Relaxed structures from a DFT study of these cases:
- a 2-atom Ta cluster on hydroxylated α-Al2O3(0001), with 15.3 bridging OH per nm²
- a single Ta adatom on hydroxylated α-Al2O3(0001), with 15.3 bridging OH per nm²
- a 3-atom Ta cluster on hydroxylated α-Al2O3(0001), with 15.3 bridging OH per nm²
- a 4-atom Ta cluster on hydroxylated α-Al2O3(0001), with 15.3 bridging OH per nm²
- a 5-atom Ta cluster on hydroxylated α-Al2O3(0001), with 15.3 bridging OH per nm²
- a 6-atom Ta cluster on hydroxylated α-Al2O3(0001), with 15.3 bridging OH per nm²

They can include metastable forms and reference structures, such as a clean host or a free molecule. Learned potentials proposed many of the starting structures, and made any amorphous part.

A slab (Al49H21O84Ta6), relaxed in r2SCAN+rVV10 with the first 35 atoms held:
160
Lattice="12.5758 0 0 -6.2879 10.891 0 0 0 26" pbc="T T F"
Al 0.001 0 2
Al 8.085 1.556 2
Al 3.594 3.112 2
Al -0.897 4.668 2
Al 7.187 6.224 2
Al 2.696 7.78 2
Al -1.796 9.336 2
O 11.002 0.59 2.137
O 1.299 1.069 2.137
O 3.871 1.453 2.137
O 6.511 2.146 2.137
O 9.383 2.625 2.137
O -0.621 3.009 2.137
O 2.019 3.702 2.137
O 4.892 4.181 2.137
O 7.464 4.565 2.137
O -2.472 5.258 2.137
O 0.401 5.737 2.137
O 2.972 6.121 2.137
O 5.612 6.814 2.137
O -4.091 7.293 2.137
O -1.519 7.677 2.137
O 1.121 8.369 2.137
O 3.994 8.848 2.137
O 6.565 9.233 2.137
O -3.37 9.925 2.137
O -0.498 10.404 2.137
O 2.074 10.788 2.137
Al 5.39 1.038 3.002
Al 0.899 2.594 3.002
Al 8.984 4.149 3.002
Al 4.492 5.705 3.002
Al 0.001 7.261 3.002
Al -4.49 8.817 3.002
Al 3.594 10.373 3.002
Al 2.694 0.519 3.284
Al 10.781 2.075 3.284
Al 6.289 3.631 3.282
Al 1.796 5.185 3.281
Al -2.695 6.741 3.281
Al 5.394 8.3 3.279
Al 0.898 9.856 3.278
O 4.276 0.067 4.284
O 6.788 0.557 4.283
O 9.596 0.93 4.281
O -0.213 1.621 4.28
O 2.298 2.119 4.284
O 5.106 2.488 4.284
O 7.868 3.174 4.282
O 10.381 3.668 4.276
O 0.616 4.047 4.281
O 3.378 4.731 4.278
O 5.889 5.222 4.277
O 8.698 5.597 4.277
O -1.116 6.292 4.281
O 1.396 6.789 4.277
O 4.209 7.155 4.269
O 6.974 7.845 4.277
O -3.089 8.336 4.279
O -0.284 8.713 4.282
O 2.475 9.402 4.273
O 4.994 9.895 4.277
O -4.772 10.268 4.279
Al 2.701 7.784 5.119
Al -1.799 9.334 5.144
Al 0.006 0.002 5.158
Al 8.085 1.555 5.157
Al 3.593 3.114 5.155
Al -0.902 4.665 5.151
Al 7.189 6.22 5.152
Al 5.385 1.042 5.615
Al 0.898 2.595 5.622
Al 8.976 4.144 5.618
Al 4.499 5.7 5.604
Al -0.005 7.263 5.612
Al -4.495 8.812 5.613
Al 3.602 10.378 5.609
O 2.956 6.328 6.429
O 5.806 6.705 6.441
O 3.8 8.74 6.444
O 8.37 0.109 6.473
O 11.192 0.477 6.465
O 1.117 0.961 6.471
O 3.861 1.673 6.47
O 6.697 2.025 6.473
O 9.199 2.51 6.469
O -0.623 3.228 6.463
O 2.202 3.605 6.489
O 4.697 4.072 6.477
O 7.455 4.781 6.467
O -2.292 5.137 6.463
O 0.204 5.637 6.458
O 8.307 7.182 6.463
O -1.51 7.898 6.482
O 1.296 8.277 6.481
O 6.566 9.457 6.462
O -3.185 9.807 6.464
O -0.683 10.294 6.474
Al 2.69 0.508 7.407
Al 10.787 2.061 7.405
Al 6.292 3.619 7.41
Al 1.762 5.216 7.395
Al -2.699 6.722 7.401
Al 5.41 8.299 7.391
Al 0.902 9.879 7.359
Al 2.717 7.748 7.649
Al 12.552 0.011 7.74
Al 8.081 1.584 7.739
Al 3.563 3.111 7.724
Al -0.92 4.66 7.721
Al 7.161 6.24 7.723
Al -1.829 9.334 7.703
H 4.076 5.207 8.514
O 4.254 7.308 8.481
O 6.965 0.429 8.602
H 4.798 0.623 8.639
O 9.61 1.082 8.572
O -0.419 1.533 8.63
O 2.437 2.004 8.611
O 5.103 2.65 8.575
O 7.652 3.094 8.63
O 10.531 3.537 8.607
O 0.634 4.251 8.579
O 5.998 5.121 8.57
O 8.692 5.756 8.568
O -1.354 6.164 8.621
O 1.629 6.692 8.635
O 6.772 7.763 8.615
O -2.924 8.211 8.617
O 5.108 9.776 8.581
O -4.765 10.427 8.569
O -2.208 10.86 8.618
H 0.331 2.148 8.681
H 8.386 3.728 8.684
O 3.246 4.691 8.652
H -0.592 6.746 8.733
H 7.523 8.376 8.663
O -0.269 8.947 8.699
O 2.284 9.24 8.688
H 3.052 9.839 8.798
H -0.419 9.574 9.432
H 7.26 0.221 9.498
H 9.785 1.282 9.492
H 2.729 1.787 9.499
H 5.266 2.864 9.496
H -1.686 3.285 9.462
H 0.683 4.53 9.522
H 6.181 4.964 9.5
H 8.852 5.989 9.482
H 4.308 7.452 9.453
H -2.55 7.956 9.466
H 5.329 9.508 9.479
H -4.603 10.627 9.491
Ta 1.271 8.056 10.312
Ta 2.574 5.867 10.489
H -0.333 7.319 10.902
Ta 4.227 7.267 11.977
Ta 0.496 6.016 12.093
Ta 1.976 7.959 12.855
Ta 2.847 5.5 13.125

A slab (Al49H21O84Ta6), relaxed in PBEsol with the first 35 atoms held:
160
Lattice="12.5758 0 0 -6.2879 10.891 0 0 0 26" pbc="T T F"
Al 0.001 0 2
Al 8.085 1.556 2
Al 3.594 3.112 2
Al -0.897 4.668 2
Al 7.187 6.224 2
Al 2.696 7.78 2
Al -1.796 9.336 2
O 11.002 0.59 2.137
O 1.299 1.069 2.137
O 3.871 1.453 2.137
O 6.511 2.146 2.137
O 9.383 2.625 2.137
O -0.621 3.009 2.137
O 2.019 3.702 2.137
O 4.892 4.181 2.137
O 7.464 4.565 2.137
O -2.472 5.258 2.137
O 0.401 5.737 2.137
O 2.972 6.121 2.137
O 5.612 6.814 2.137
O -4.091 7.293 2.137
O -1.519 7.677 2.137
O 1.121 8.369 2.137
O 3.994 8.848 2.137
O 6.565 9.233 2.137
O -3.37 9.925 2.137
O -0.498 10.404 2.137
O 2.074 10.788 2.137
Al 5.39 1.038 3.002
Al 0.899 2.594 3.002
Al 8.984 4.149 3.002
Al 4.492 5.705 3.002
Al 0.001 7.261 3.002
Al -4.49 8.817 3.002
Al 3.594 10.373 3.002
Al 2.696 0.519 3.291
Al 10.78 2.076 3.296
Al 6.291 3.627 3.295
Al 1.793 5.185 3.295
Al -2.691 6.741 3.295
Al 5.392 8.3 3.287
Al 0.897 9.856 3.292
O 4.275 0.067 4.285
O 6.786 0.555 4.29
O 9.591 0.934 4.286
O -0.211 1.631 4.28
O 2.296 2.114 4.288
O 5.108 2.488 4.293
O 7.867 3.18 4.298
O 10.382 3.668 4.297
O 0.62 4.048 4.298
O 3.379 4.732 4.291
O 5.89 5.225 4.292
O 8.704 5.596 4.292
O -1.114 6.288 4.292
O 1.398 6.784 4.292
O 4.213 7.151 4.287
O 6.97 7.837 4.289
O -3.096 8.332 4.292
O -0.283 8.713 4.292
O 2.475 9.406 4.278
O 4.989 9.893 4.279
O -4.77 10.269 4.275
Al 0.005 0.009 5.146
Al 2.695 7.788 5.141
Al 8.082 1.551 5.179
Al 3.59 3.101 5.163
Al -0.898 4.667 5.187
Al 7.198 6.215 5.157
Al -1.8 9.34 5.176
Al 5.383 1.029 5.626
Al 0.899 2.599 5.64
Al 8.991 4.138 5.637
Al 4.483 5.692 5.604
Al -0.005 7.269 5.63
Al -4.476 8.817 5.614
Al 3.592 10.396 5.617
O 11.196 0.514 6.442
O 3.782 8.732 6.443
O 6.567 9.45 6.429
O 8.363 0.099 6.501
O 1.112 0.961 6.486
O 3.858 1.654 6.484
O 6.711 2.01 6.484
O 9.2 2.503 6.497
O -0.617 3.234 6.5
O 2.23 3.597 6.496
O 4.726 4.071 6.488
O 7.45 4.783 6.497
O -2.294 5.151 6.505
O 0.212 5.642 6.493
O 2.967 6.339 6.481
O 5.781 6.702 6.503
O 8.284 7.164 6.498
O -1.528 7.897 6.473
O 1.305 8.292 6.491
O -3.185 9.817 6.482
O -0.704 10.304 6.493
Al 5.381 8.339 7.322
Al 2.674 0.499 7.45
Al 6.311 3.567 7.409
Al 1.791 5.188 7.434
Al -2.675 6.747 7.413
Al 0.862 9.887 7.434
Al 10.783 2.091 7.461
Al 12.539 0.021 7.715
Al 3.624 3.076 7.735
Al 7.143 6.217 7.741
Al 2.644 7.818 7.71
Al 8.117 1.555 7.787
Al -0.849 4.687 7.796
Al -1.789 9.322 7.777
H 4.133 6.331 8.346
O 5.041 9.77 8.435
H 7.614 8.469 8.456
H 3.299 9.836 8.534
O 6.934 0.461 8.629
O -0.392 1.544 8.646
O 2.433 2.035 8.626
O 5.147 2.681 8.633
O 7.729 3.151 8.569
O -2.046 3.609 8.614
O 0.703 4.266 8.65
O 3.355 4.717 8.584
H 8.787 4.739 8.616
H 5.018 5.042 8.632
O -1.295 6.243 8.62
O 1.551 6.695 8.595
O 4.224 7.293 8.582
O 6.836 7.85 8.611
O -2.984 8.197 8.574
O -0.224 8.935 8.633
O -4.809 10.413 8.582
O 9.628 1.192 8.655
H 5.344 1.718 8.717
H 0.869 3.295 8.705
O 6.016 5.067 8.695
O 8.643 5.731 8.73
H -0.061 7.966 8.707
O 2.439 9.35 8.738
O -2.213 10.867 8.657
H 7.108 0.159 9.541
H 9.821 0.651 9.461
H -0.699 1.312 9.548
H 7.541 3.256 9.532
H 10.599 3.365 9.55
H -1.621 6.231 9.547
H 5.068 9.585 9.46
H 2.639 1.833 9.552
H 3.172 4.729 9.557
H 1.69 6.596 9.567
H -3.038 7.997 9.554
H -4.847 10.43 9.568
H -2.523 10.668 9.558
Ta 4.329 7.163 10.727
Ta 6.745 7.906 10.805
Ta 6.118 5.235 10.937
Ta 8.357 5.894 10.885
Ta 2.702 9.136 11.002
Ta 4.881 9.532 11.774

A slab (Al49H21O84Ta6), relaxed in rev-vdW-DF2 with the first 35 atoms held:
160
Lattice="12.5758 0 0 -6.2879 10.891 0 0 0 26" pbc="T T F"
Al 0.001 0 2
Al 8.085 1.556 2
Al 3.594 3.112 2
Al -0.897 4.668 2
Al 7.187 6.224 2
Al 2.696 7.78 2
Al -1.796 9.336 2
O 11.002 0.59 2.137
O 1.299 1.069 2.137
O 3.871 1.453 2.137
O 6.511 2.146 2.137
O 9.383 2.625 2.137
O -0.621 3.009 2.137
O 2.019 3.702 2.137
O 4.892 4.181 2.137
O 7.464 4.565 2.137
O -2.472 5.258 2.137
O 0.401 5.737 2.137
O 2.972 6.121 2.137
O 5.612 6.814 2.137
O -4.091 7.293 2.137
O -1.519 7.677 2.137
O 1.121 8.369 2.137
O 3.994 8.848 2.137
O 6.565 9.233 2.137
O -3.37 9.925 2.137
O -0.498 10.404 2.137
O 2.074 10.788 2.137
Al 5.39 1.038 3.002
Al 0.899 2.594 3.002
Al 8.984 4.149 3.002
Al 4.492 5.705 3.002
Al 0.001 7.261 3.002
Al -4.49 8.817 3.002
Al 3.594 10.373 3.002
Al 2.696 0.519 3.299
Al 10.781 2.076 3.304
Al 6.29 3.628 3.303
Al 1.794 5.185 3.303
Al -2.691 6.741 3.303
Al 5.392 8.3 3.296
Al 0.897 9.856 3.3
O 4.274 0.066 4.294
O 6.787 0.555 4.298
O 9.591 0.935 4.296
O -0.213 1.629 4.29
O 2.297 2.114 4.297
O 5.107 2.491 4.302
O 7.867 3.179 4.307
O 10.383 3.668 4.307
O 0.619 4.049 4.307
O 3.379 4.733 4.302
O 5.892 5.225 4.304
O 8.704 5.598 4.303
O -1.115 6.287 4.301
O 1.4 6.783 4.302
O 4.213 7.154 4.299
O 6.969 7.836 4.3
O -3.095 8.332 4.302
O -0.283 8.714 4.301
O 2.475 9.405 4.289
O 4.991 9.893 4.289
O -4.771 10.27 4.286
Al 0.004 0.008 5.162
Al 8.081 1.551 5.19
Al 3.589 3.103 5.177
Al -0.897 4.668 5.199
Al 7.198 6.215 5.174
Al 2.695 7.787 5.159
Al -1.798 9.34 5.189
Al 5.382 1.03 5.64
Al 4.484 5.694 5.622
Al -0.004 7.268 5.645
Al -4.477 8.817 5.631
Al 3.592 10.395 5.634
Al 0.898 2.598 5.654
Al 8.991 4.137 5.653
O 8.358 0.098 6.517
O 11.197 0.512 6.465
O 1.113 0.963 6.506
O 3.856 1.654 6.501
O 6.708 2.015 6.499
O 9.2 2.504 6.516
O -0.619 3.231 6.521
O 2.225 3.599 6.514
O 4.726 4.075 6.512
O 7.453 4.779 6.521
O -2.295 5.15 6.527
O 0.212 5.641 6.51
O 2.97 6.34 6.504
O 5.781 6.702 6.531
O 8.287 7.165 6.521
O -1.528 7.894 6.492
O 1.304 8.29 6.511
O 3.787 8.735 6.47
O 6.57 9.447 6.454
O -3.186 9.818 6.503
O -0.701 10.304 6.509
Al 6.309 3.569 7.438
Al -2.674 6.747 7.439
Al 5.384 8.339 7.36
Al 2.675 0.502 7.472
Al 10.782 2.087 7.482
Al 1.791 5.191 7.455
Al 0.86 9.882 7.462
Al 12.544 0.021 7.745
Al 2.649 7.826 7.741
Al 8.11 1.553 7.804
Al 3.62 3.08 7.76
Al -0.852 4.683 7.819
Al 7.151 6.213 7.771
Al -1.792 9.327 7.798
H 4.14 6.343 8.402
H 7.621 8.451 8.497
O 5.061 9.769 8.479
O 7.728 3.138 8.607
O 3.34 4.709 8.621
O -1.289 6.24 8.647
O 1.553 6.698 8.62
O 4.223 7.301 8.629
O -2.983 8.203 8.605
H 3.219 9.902 8.579
O -4.802 10.417 8.616
O 6.925 0.465 8.651
O 9.627 1.146 8.652
O -0.389 1.547 8.674
H 5.332 1.714 8.745
O 2.434 2.037 8.659
O 5.142 2.675 8.656
O -2.046 3.602 8.651
O 0.697 4.269 8.682
H 8.809 4.751 8.661
H 5.044 5.058 8.696
O 6.035 5.068 8.738
O 6.845 7.839 8.654
H -0.073 7.969 8.75
O -0.237 8.934 8.664
O -2.203 10.875 8.678
H 0.863 3.302 8.752
O 8.651 5.736 8.767
O 2.407 9.352 8.764
H 9.8 0.766 9.545
H 5.073 9.598 9.493
H 7.07 0.182 9.573
H -0.67 1.339 9.589
H 2.635 1.847 9.589
H 7.524 3.205 9.566
H 10.619 3.381 9.592
H 3.126 4.69 9.584
H -1.581 6.228 9.585
H 1.652 6.585 9.591
H -2.986 8.015 9.583
H -4.819 10.477 9.598
H -2.478 10.705 9.596
Ta 4.334 7.178 10.807
Ta 6.764 7.925 10.876
Ta 6.142 5.24 11.041
Ta 8.392 5.903 10.966
Ta 2.688 9.148 11.105
Ta 4.883 9.556 11.869

A slab (Al49H21O84Ta6), relaxed in PBEsol with the first 35 atoms held:
160
Lattice="12.5758 0 0 -6.2879 10.891 0 0 0 26" pbc="T T F"
Al 0.001 0 2
Al 8.085 1.556 2
Al 3.594 3.112 2
Al -0.897 4.668 2
Al 7.187 6.224 2
Al 2.696 7.78 2
Al -1.796 9.336 2
O 11.002 0.59 2.137
O 1.299 1.069 2.137
O 3.871 1.453 2.137
O 6.511 2.146 2.137
O 9.383 2.625 2.137
O -0.621 3.009 2.137
O 2.019 3.702 2.137
O 4.892 4.181 2.137
O 7.464 4.565 2.137
O -2.472 5.258 2.137
O 0.401 5.737 2.137
O 2.972 6.121 2.137
O 5.612 6.814 2.137
O -4.091 7.293 2.137
O -1.519 7.677 2.137
O 1.121 8.369 2.137
O 3.994 8.848 2.137
O 6.565 9.233 2.137
O -3.37 9.925 2.137
O -0.498 10.404 2.137
O 2.074 10.788 2.137
Al 5.39 1.038 3.002
Al 0.899 2.594 3.002
Al 8.984 4.149 3.002
Al 4.492 5.705 3.002
Al 0.001 7.261 3.002
Al -4.49 8.817 3.002
Al 3.594 10.373 3.002
Al 2.697 0.519 3.294
Al 10.783 2.076 3.287
Al 6.287 3.633 3.292
Al 1.798 5.187 3.295
Al -2.694 6.744 3.295
Al 5.39 8.297 3.293
Al 0.896 9.851 3.292
O 4.272 0.069 4.29
O 6.781 0.561 4.281
O 9.605 0.932 4.282
O -0.213 1.62 4.289
O 2.296 2.113 4.293
O 5.107 2.491 4.291
O 7.867 3.181 4.282
O 10.381 3.666 4.287
O 0.618 4.044 4.288
O 3.376 4.736 4.292
O 5.89 5.225 4.293
O 8.696 5.599 4.291
O -1.113 6.292 4.288
O 1.398 6.78 4.292
O 4.211 7.156 4.292
O 6.969 7.848 4.294
O -3.094 8.335 4.291
O -0.28 8.712 4.29
O 2.48 9.397 4.286
O 4.991 9.89 4.286
O -4.771 10.268 4.292
Al 8.082 1.553 5.134
Al 3.594 3.114 5.173
Al -0.895 4.671 5.163
Al 7.183 6.225 5.174
Al 2.695 7.775 5.17
Al -1.795 9.335 5.171
Al -6.283 10.885 5.158
Al 5.381 1.042 5.627
Al 0.909 2.594 5.624
Al 8.978 4.159 5.617
Al 4.486 5.711 5.63
Al 0 7.26 5.633
Al -4.489 8.812 5.632
Al 3.588 10.36 5.608
O 8.335 0.11 6.437
O 11.203 0.473 6.471
O 1.113 0.969 6.508
O 3.868 1.683 6.486
O 6.697 2.064 6.481
O 9.179 2.51 6.466
O -0.618 3.22 6.472
O 2.204 3.59 6.494
O 4.698 4.079 6.49
O 7.463 4.77 6.502
O -2.281 5.149 6.465
O 0.216 5.622 6.489
O 2.969 6.349 6.491
O 5.797 6.698 6.497
O 8.3 7.175 6.488
O -1.518 7.9 6.488
O 1.308 8.262 6.496
O 3.811 8.745 6.49
O 6.563 9.454 6.489
O -3.188 9.813 6.491
O -0.692 10.298 6.474
Al 10.777 2.075 7.329
Al 2.716 0.522 7.435
Al 6.26 3.642 7.41
Al 1.794 5.182 7.431
Al -2.686 6.733 7.421
Al 5.392 8.296 7.436
Al 0.87 9.852 7.417
Al 0.02 0.005 7.741
Al 8.046 1.551 7.692
Al 3.569 3.134 7.771
Al -0.927 4.674 7.756
Al 7.175 6.247 7.769
Al 2.677 7.799 7.757
Al -1.825 9.346 7.763
H 3.286 10.832 8.386
O 9.629 0.95 8.492
O 10.473 3.515 8.531
O 6.912 0.462 8.579
O 5.138 2.658 8.594
H 8.509 3.736 8.598
O 0.611 4.168 8.598
O 6.053 5.092 8.638
O 8.721 5.732 8.587
O 1.535 6.669 8.648
O 4.215 7.334 8.625
O -2.96 8.209 8.637
O -0.281 8.887 8.627
O 2.332 9.392 8.58
O -4.745 10.428 8.608
H 4.874 0.592 8.664
O -0.473 1.513 8.723
O 2.447 1.998 8.658
O 3.168 4.665 8.664
H 3.925 5.297 8.689
O -1.323 6.196 8.661
H -0.553 6.812 8.706
O 6.765 7.775 8.658
H 7.533 8.395 8.694
O 5.153 9.822 8.665
O -2.201 10.886 8.655
H 0.236 2.204 8.805
O 7.784 3.064 8.761
H 7.204 0.358 9.543
H 2.849 1.701 9.492
H 5.31 2.797 9.539
H 10.513 3.364 9.528
H 0.74 4.394 9.531
H 6.357 4.855 9.53
H 8.922 5.876 9.524
H 1.924 6.366 9.485
H 4.36 7.643 9.533
H -2.581 7.915 9.481
H -0.139 9.239 9.526
H 5.482 9.553 9.545
H -4.605 10.67 9.534
H 2.199 9.52 9.558
Ta 10.525 1.148 10.444
Ta 8.404 2.435 10.924
Ta 7.515 0.353 12.087
Ta 10.34 2.845 12.619
Ta 9.891 0.332 12.809
Ta 8.163 2.221 13.647

A slab (Al49H21O84Ta6), relaxed in rev-vdW-DF2 with the first 35 atoms held:
160
Lattice="12.5758 0 0 -6.2879 10.891 0 0 0 26" pbc="T T F"
Al 0.001 0 2
Al 8.085 1.556 2
Al 3.594 3.112 2
Al -0.897 4.668 2
Al 7.187 6.224 2
Al 2.696 7.78 2
Al -1.796 9.336 2
O 11.002 0.59 2.137
O 1.299 1.069 2.137
O 3.871 1.453 2.137
O 6.511 2.146 2.137
O 9.383 2.625 2.137
O -0.621 3.009 2.137
O 2.019 3.702 2.137
O 4.892 4.181 2.137
O 7.464 4.565 2.137
O -2.472 5.258 2.137
O 0.401 5.737 2.137
O 2.972 6.121 2.137
O 5.612 6.814 2.137
O -4.091 7.293 2.137
O -1.519 7.677 2.137
O 1.121 8.369 2.137
O 3.994 8.848 2.137
O 6.565 9.233 2.137
O -3.37 9.925 2.137
O -0.498 10.404 2.137
O 2.074 10.788 2.137
Al 5.39 1.038 3.002
Al 0.899 2.594 3.002
Al 8.984 4.149 3.002
Al 4.492 5.705 3.002
Al 0.001 7.261 3.002
Al -4.49 8.817 3.002
Al 3.594 10.373 3.002
Al 2.697 0.519 3.302
Al 10.783 2.076 3.296
Al 6.287 3.633 3.3
Al 1.798 5.187 3.303
Al -2.694 6.744 3.303
Al 5.39 8.296 3.302
Al 0.897 9.851 3.3
O 4.272 0.068 4.3
O 6.784 0.56 4.291
O 9.604 0.933 4.292
O -0.215 1.619 4.299
O 2.298 2.113 4.302
O 5.107 2.492 4.301
O 7.866 3.18 4.293
O 10.383 3.666 4.296
O 0.618 4.045 4.297
O 3.375 4.734 4.302
O 5.891 5.224 4.302
O 8.696 5.6 4.301
O -1.114 6.291 4.297
O 1.399 6.78 4.301
O 4.21 7.157 4.301
O 6.968 7.846 4.303
O -3.092 8.335 4.301
O -0.281 8.713 4.3
O 2.479 9.397 4.296
O 4.992 9.89 4.297
O -4.771 10.27 4.302
Al 8.083 1.553 5.148
Al 3.594 3.114 5.188
Al -0.894 4.671 5.177
Al 7.183 6.225 5.188
Al 2.694 7.774 5.185
Al -1.795 9.335 5.186
Al -6.283 10.886 5.174
Al 5.381 1.04 5.644
Al 0.91 2.594 5.639
Al 8.979 4.16 5.633
Al 4.486 5.71 5.646
Al -0.001 7.261 5.649
Al -4.49 8.812 5.649
Al 3.59 10.36 5.626
O 8.341 0.11 6.465
O 11.199 0.477 6.494
O 1.113 0.969 6.527
O 3.868 1.68 6.508
O 6.696 2.062 6.5
O 9.185 2.511 6.486
O -0.615 3.221 6.491
O 2.204 3.592 6.513
O 4.702 4.078 6.509
O 7.462 4.768 6.522
O -2.282 5.153 6.484
O 0.219 5.625 6.508
O 2.969 6.346 6.512
O 5.796 6.699 6.516
O 8.301 7.175 6.508
O -1.519 7.898 6.511
O 1.306 8.263 6.517
O 3.811 8.744 6.511
O 6.562 9.453 6.509
O -3.191 9.814 6.512
O -0.689 10.298 6.497
Al 10.784 2.081 7.36
Al 6.263 3.637 7.439
Al -2.687 6.734 7.448
Al 0.873 9.852 7.447
Al 2.713 0.521 7.461
Al 1.796 5.182 7.458
Al 5.391 8.295 7.459
Al 8.055 1.55 7.713
Al 0.016 0.007 7.769
Al 3.569 3.132 7.795
Al -0.921 4.681 7.778
Al 7.173 6.245 7.794
Al 2.678 7.796 7.784
Al -1.827 9.348 7.789
H 3.354 10.872 8.441
O 9.637 0.979 8.547
O 6.919 0.466 8.608
O 5.134 2.655 8.628
O 10.477 3.528 8.557
H 8.487 3.749 8.623
O 0.612 4.175 8.627
O 8.717 5.732 8.62
O 4.216 7.327 8.65
O 2.326 9.378 8.62
O -4.751 10.429 8.639
H 4.858 0.597 8.713
O 2.436 2.004 8.682
O 3.171 4.66 8.694
O 6.046 5.096 8.665
H 3.925 5.29 8.731
O -1.323 6.197 8.691
O 1.532 6.672 8.676
O 6.764 7.771 8.69
O -2.967 8.215 8.665
H 7.528 8.389 8.738
O -0.285 8.887 8.658
O 5.144 9.819 8.684
O -2.206 10.883 8.687
O -0.465 1.518 8.752
H 0.262 2.186 8.835
O 7.774 3.068 8.771
H -0.561 6.816 8.75
H 2.792 1.739 9.545
H 1.882 6.394 9.539
H -2.621 7.945 9.531
H 7.18 0.365 9.574
H 5.284 2.806 9.576
H 10.515 3.419 9.552
H 0.739 4.387 9.564
H 6.316 4.886 9.574
H 8.903 5.881 9.56
H 4.371 7.597 9.568
H -0.159 9.214 9.567
H 2.182 9.475 9.593
H 5.447 9.557 9.574
H -4.605 10.648 9.57
Ta 10.511 1.224 10.544
Ta 8.338 2.469 10.974
Ta 7.467 0.365 12.168
Ta 10.241 2.959 12.682
Ta 9.859 0.426 12.929
Ta 8.039 2.277 13.712
